Relaxed surfaces of NdCrB4 (Cmmm)

Miller indices refer to the conventional cell with roughly a = 7.4 Å, b = 9.6 Å, c = 3.6 Å. A slab's termination, or an adsorbate's site, needn't be the most stable one. Unless it was free, the lattice is the bulk crystal's, which may come from another functional.

A (010) slab (24 B, 6 Cr and 6 Nd atoms, net moment 1.5 μB), relaxed in r2SCAN:
36
Lattice="3.5619 0 0 0 7.4276 0 0 0 28.8477" pbc="T T F"
Nd 0 7.367 7.688
B 1.781 5.426 8.328
B 1.781 2.048 8.381
B 1.781 3.74 8.674
Cr 0 2.512 9.544
Cr 0 4.92 9.582
B 1.781 0.932 9.674
B 1.781 6.487 9.682
B 1.781 3.72 10.465
B 1.781 2.075 11.106
B 1.781 5.354 11.123
Nd 0 7.426 11.525
Nd 0 3.711 12.509
B 1.781 1.645 12.954
B 1.781 5.777 12.956
B 1.781 7.426 13.57
Cr 0 1.227 14.424
B 1.781 2.735 14.424
B 1.781 4.688 14.424
Cr 0 6.198 14.424
B 1.781 7.426 15.277
B 1.781 1.645 15.894
B 1.781 5.777 15.892
Nd 0 3.711 16.339
Nd 0 7.426 17.322
B 1.781 2.075 17.741
B 1.781 5.354 17.724
B 1.781 3.72 18.383
B 1.781 0.932 19.173
B 1.781 6.487 19.166
Cr 0 2.512 19.304
Cr 0 4.92 19.265
B 1.781 3.74 20.174
B 1.781 2.048 20.466
B 1.781 5.426 20.519
Nd 0 7.367 21.16

A (131) slab (40 B, 10 Cr and 10 Nd atoms), relaxed in r2SCAN:
60
Lattice="7.0254 0 0 -2.1206 7.9599 0 0 0 25.7399" pbc="T T F"
B 5.163 0.684 7.972
B 3.869 1.722 8.007
Nd 0.61 7.1 7.988
Cr 5.825 2.727 8.068
B 0.346 4.32 8.122
Nd 3.202 4.321 8.347
B 4.979 6.517 8.31
B -1.133 5 8.664
B 3.433 7.135 8.735
Cr 0.162 0.729 8.764
B 0.97 2.886 8.811
B 2.303 1.722 8.899
B 5.518 3.823 10.046
B -0.177 2.62 10.095
B 2.307 6.41 10.129
Cr 0.644 4.796 10.232
B 1.862 0.583 10.298
Nd 4.545 1.185 10.481
Cr 1.94 2.846 10.946
Nd 5.063 6.402 10.873
B 0.745 7.016 10.859
B 0.279 1.205 11.034
B 2.762 4.991 11.058
B 4.053 3.818 11.158
B 1.614 4.697 12.309
B 0.327 5.882 12.263
B 6.276 0.525 12.493
B 3.616 2.707 12.546
Cr 2.456 6.848 12.501
Nd -0.692 3.286 12.657
Nd 1.985 0.525 13.083
B 4.703 1.103 13.194
B 2.043 3.286 13.247
Cr 3.743 4.922 13.239
B 4.584 7.073 13.431
B -1.154 5.889 13.477
B 2.145 7.952 14.582
B 1.014 2.605 14.706
B 3.436 6.779 14.682
Cr 6.379 0.965 14.795
B 5.453 4.754 14.881
Nd 1.135 5.368 14.867
Nd 3.774 2.625 15.259
B -0.569 3.228 15.442
Cr -1.471 6.975 15.509
B 1.47 1.19 15.646
B 3.891 5.361 15.611
B 0.68 7.947 15.695
B 6.016 2.088 16.841
B 0.324 0.925 16.93
Cr 1.131 3.081 16.976
B 2.766 4.636 17.005
B 0.306 6.77 17.077
B 1.219 5.252 17.43
Nd 2.996 7.449 17.393
B -1.173 7.45 17.618
Cr 2.494 1.084 17.672
B 4.45 2.088 17.733
B 3.156 3.126 17.769
Nd 5.588 4.67 17.752

A (110) slab (16 B, 4 Cr and 4 Nd atoms), relaxed in r2SCAN:
24
Lattice="3.5619 0 0 0 6.0555 0 0 0 25.7835" pbc="T T F"
B 1.781 0.117 7.944
B 1.781 1.75 7.96
Nd 0 3.753 8.062
Cr 0 0.777 8.937
B 1.781 5.364 9.431
B 1.781 2.227 9.64
B 1.781 3.89 10.336
B 1.781 0.685 10.51
Cr 0 5.314 10.908
Nd 0 2.301 11.73
B 1.781 4.398 12.109
B 1.781 0.16 12.165
B 1.781 1.339 13.619
B 1.781 3.157 13.675
Nd 0 5.254 14.054
Cr 0 2.242 14.876
B 1.781 0.815 15.274
B 1.781 3.665 15.448
B 1.781 5.328 16.144
B 1.781 2.191 16.353
Cr 0 0.723 16.847
Nd 0 3.802 17.722
B 1.781 1.383 17.84
B 1.781 5.805 17.824

A (221) slab (40 B, 10 Cr and 10 Nd atoms), relaxed in r2SCAN:
60
Lattice="6.0555 0 0 1.5001 9.2286 0 0 0 25.7834" pbc="T T F"
Nd 3.792 7.56 7.92
B 1.449 0.942 8.006
B 3.067 0.941 8.011
Cr 2.258 3.104 8.109
B 2.185 5.46 8.096
B 5.332 5.427 8.344
Nd 5.276 2.537 8.414
B 3.691 4.879 8.682
B 0.144 0.009 8.842
B 0.805 4.796 8.758
Cr 6.782 7.037 8.755
B 5.865 9.213 8.89
B 3.202 3.722 10.05
B 1.337 3.718 10.091
B 2.183 8.164 10.157
Cr 2.248 5.864 10.285
B 5.372 8.088 10.283
Nd 2.3 1.103 10.472
Nd 5.267 5.321 10.916
B 3.675 7.604 10.884
Cr 5.307 0.61 10.975
B 6.88 7.526 11.008
B 4.395 2.734 11.191
B 6.215 2.758 11.166
B 1.339 6.465 12.315
B 3.173 6.493 12.275
B 0.668 1.713 12.491
Cr 2.241 8.619 12.497
B 3.904 1.622 12.575
Nd 2.298 3.883 12.655
Nd 5.257 8.096 13.128
B 2.151 1.128 13.209
B 5.388 1.037 13.293
Cr 5.315 3.359 13.287
B 4.383 5.485 13.508
B 6.217 5.513 13.469
B 1.661 0.016 14.593
B 7.396 9.22 14.618
Cr 0.748 2.139 14.808
B 6.731 4.453 14.776
B 3.881 4.374 14.899
Nd 2.289 6.658 14.868
Nd 3.756 1.647 15.312
B 2.184 3.891 15.5
Cr 5.307 6.114 15.498
B 5.373 3.815 15.627
B 4.353 8.256 15.734
B 6.218 8.26 15.693
B 5.911 2.74 16.941
B 1.69 2.765 16.893
Cr 6.829 4.941 17.029
B 6.75 7.182 17.025
B 3.864 7.1 17.102
Nd 0.779 0.212 17.369
B 2.224 6.551 17.439
B 5.371 6.519 17.687
Cr 5.298 8.874 17.675
B 2.988 1.809 17.772
B 4.607 1.808 17.777
Nd 3.764 4.418 17.864

A (021) slab (64 B, 16 Cr and 16 Nd atoms, net moment 1.7 μB), relaxed in r2SCAN:
96
Lattice="7.4276 0 0 0 11.9271 0 0 0 26.947" pbc="T T F"
Cr 6.203 0.225 7.868
Cr 1.29 0.262 7.856
B 5.776 2.206 8.545
B 1.645 2.224 8.564
B 3.712 7.805 8.645
Nd 7.422 4.401 8.706
B 2.232 7.222 8.674
B 5.195 7.233 8.67
Nd 3.724 10.414 8.721
B 7.426 1.822 8.774
B 2.78 1.098 9.292
B 4.645 1.086 9.273
Nd 3.714 3.647 9.283
Nd 7.427 9.501 9.311
B 0.849 6.9 9.354
B 6.574 6.901 9.353
B 0.001 0.373 9.745
B 3.713 6.457 9.73
B 2.064 5.865 10.136
B 5.361 5.863 10.135
B 1.649 11.765 10.068
B 5.771 11.767 10.067
Cr 1.218 2.12 10.668
Cr 6.205 2.119 10.674
Cr 2.5 8.1 10.709
Cr 4.926 8.101 10.71
B 1.658 4.349 11.116
B 5.769 4.351 11.115
B 2.067 10.3 11.076
B 5.361 10.3 11.077
B 0 3.871 11.477
B 3.713 9.836 11.475
Nd 3.71 0.598 11.742
Nd 7.426 6.541 11.79
B 2.751 3.177 12.003
B 4.675 3.179 12.005
B 0.959 9.147 12.004
B 6.466 9.148 12.006
Nd 3.712 5.747 12.335
Nd 7.425 11.704 12.339
B 7.427 2.519 12.556
B 3.712 8.489 12.557
B 1.644 2.008 12.922
B 5.781 2.008 12.922
B 2.067 7.975 12.918
B 5.357 7.974 12.919
Cr 1.234 4.248 13.488
Cr 6.191 4.247 13.488
Cr 2.478 10.226 13.459
Cr 4.948 10.225 13.459
B 2.067 0.538 14.025
B 5.358 0.539 14.025
B 1.644 6.499 14.028
B 5.781 6.499 14.029
B 3.713 0.027 14.391
B 7.426 5.984 14.39
Nd 3.711 2.769 14.608
Nd 7.426 8.726 14.612
B 2.752 5.325 14.942
B 4.673 5.326 14.943
B 0.961 11.294 14.942
B 6.464 11.296 14.944
Nd 7.424 1.949 15.205
Nd 3.712 7.932 15.157
B 0 4.637 15.472
B 3.714 10.603 15.47
B 2.055 10.122 15.832
B 5.372 10.124 15.831
B 1.647 4.173 15.87
B 5.78 4.174 15.871
Cr 1.212 6.372 16.237
Cr 6.214 6.373 16.238
Cr 2.491 0.427 16.273
Cr 4.931 0.426 16.279
B 1.647 8.611 16.812
B 5.778 8.609 16.811
B 2.058 2.707 16.88
B 5.362 2.709 16.879
B 3.715 2.174 17.202
B 7.426 8.017 17.217
Nd 3.713 4.972 17.636
B 2.861 7.573 17.594
B 4.563 7.573 17.594
B 6.494 1.449 17.655
B 0.931 1.46 17.674
Nd 0 10.827 17.664
B 3.712 0.725 18.173
Nd 0.01 4.06 18.226
Nd 3.708 10.072 18.241
B 7.426 6.668 18.302
B 1.481 7.24 18.277
B 5.946 7.252 18.273
B 2.062 0.34 18.402
B 5.359 0.322 18.383
Cr 2.489 2.321 19.079
Cr 5.004 2.285 19.091

A (130) slab (32 B, 8 Cr and 8 Nd atoms), relaxed in r2SCAN:
48
Lattice="3.5619 0 0 0 12.1247 0 0 0 28.3124" pbc="T T F"
B 1.781 0.952 8.167
B 1.781 2.402 8.841
B 1.781 11.624 8.923
Cr 0 1.041 9.245
B 1.781 10.004 9.299
Nd 0 7.985 9.409
Nd 0 4.15 9.88
Cr 0 10.962 10.256
B 1.781 2.051 10.536
B 1.781 0.275 10.575
B 1.781 6.311 10.725
B 1.781 9.551 10.938
B 1.781 7.838 11.615
B 1.781 4.968 11.838
B 1.781 11.168 11.82
B 1.781 3.211 11.947
Cr 0 6.434 12.178
Nd 0 1.125 12.418
Nd 0 9.449 12.991
Cr 0 4.182 13.124
B 1.781 5.636 13.436
B 1.781 7.39 13.389
B 1.781 2.805 13.744
B 1.781 11.52 13.661
B 1.781 0.968 14.57
B 1.781 4.378 14.653
B 1.781 8.508 14.924
B 1.781 10.263 14.877
Cr 0 11.716 15.189
Nd 0 6.45 15.322
Nd 0 2.648 15.896
Cr 0 9.465 16.135
B 1.781 0.563 16.366
B 1.781 4.73 16.493
B 1.781 10.93 16.475
B 1.781 8.06 16.698
B 1.781 6.348 17.375
B 1.781 9.587 17.588
B 1.781 3.499 17.739
B 1.781 1.723 17.777
Cr 0 4.936 18.057
Nd 0 11.748 18.434
Nd 0 7.913 18.905
B 1.781 5.895 19.014
Cr 0 2.733 19.068
B 1.781 4.275 19.39
B 1.781 1.371 19.472
B 1.781 2.821 20.145
